Relaxed surfaces of ScB3O6 (P63/m)

Miller indices refer to the conventional cell with roughly a = 7.3 Å, c = 6.0 Å. A slab's termination, or an adsorbate's site, needn't be the most stable one. Unless it was free, the lattice is the bulk crystal's, which may come from another functional.

A (10-12) slab (24 B, 48 O and 8 Sc atoms), relaxed in r2SCAN with the first 32 atoms held:
80
Lattice="7.1953 0 0 0 13.7295 0 0 0 25.1078" pbc="T T F"
O 4.097 4.935 10.552
B 4.902 11.654 10.62
O 2.299 10.826 11.002
B 3.855 3.722 11.113
Sc 0 0 11.247
Sc 3.598 6.865 11.247
O 4.642 10.426 11.187
O 2.553 3.303 11.306
B 3.34 10.008 11.381
O 4.896 2.904 11.491
B 2.293 2.076 11.874
O 3.099 8.794 11.941
O 1.015 1.659 12.066
B 4.645 1.671 12.061
O 3.343 1.262 12.25
O 5.681 0.875 12.429
O 5.112 7.199 12.679
O 0.254 6.811 12.858
O 2.583 6.414 13.042
B 6.148 6.402 13.047
B 1.304 5.997 13.234
O 0.499 13.008 13.167
O 5.897 5.169 13.617
B 0.257 11.795 13.727
O 1.044 4.77 13.802
Sc 0 1.208 13.861
Sc 3.598 8.073 13.861
O 6.151 11.377 13.921
B 6.938 4.351 13.995
O 1.299 10.977 14.105
B 5.891 10.149 14.488
O 6.696 3.138 14.556
O 0.407 4.366 7.638
O 5.341 4.994 7.682
B 6.281 4.077 7.893
O 0.391 10.718 7.977
B 1.431 3.56 8.088
O 2.679 4.005 8.078
O 5.982 2.794 8.406
B 0.22 9.439 8.423
O 1.11 2.274 8.552
Sc 3.746 5.506 8.626
O 6.134 8.982 8.644
B 6.989 1.928 8.724
O 1.298 8.629 8.708
Sc 0.058 12.421 8.739
O 6.719 0.655 9.217
B 5.926 7.772 9.297
B 1.11 7.422 9.389
O 4.672 7.346 9.544
O 7.02 7.034 9.695
O 2.165 6.666 9.753
O 1.531 12.833 10.036
O 3.861 12.456 10.212
B 2.567 12.039 10.424
O 6.188 12.053 10.417
O 4.605 9.749 14.69
B 1.031 9.763 14.683
O 6.932 9.347 14.896
O 2.067 8.97 15.072
O 3.773 1.039 15.412
O 1.432 1.407 15.354
O 6.121 0.727 15.564
B 2.487 0.651 15.719
B 4.867 0.301 15.811
O 4.074 7.418 15.891
B 3.804 6.146 16.383
Sc 3.539 9.382 16.369
O 2.3 13.174 16.4
Sc 7.047 2.568 16.481
O 4.659 12.821 16.464
O 2.488 5.799 16.556
O 4.811 5.279 16.702
B 3.377 12.364 16.685
O 0.919 4.068 17.03
B 2.166 4.513 17.02
O 3.206 11.085 17.131
B 4.512 3.996 17.215
O 5.452 3.079 17.426
O 3.191 3.707 17.469
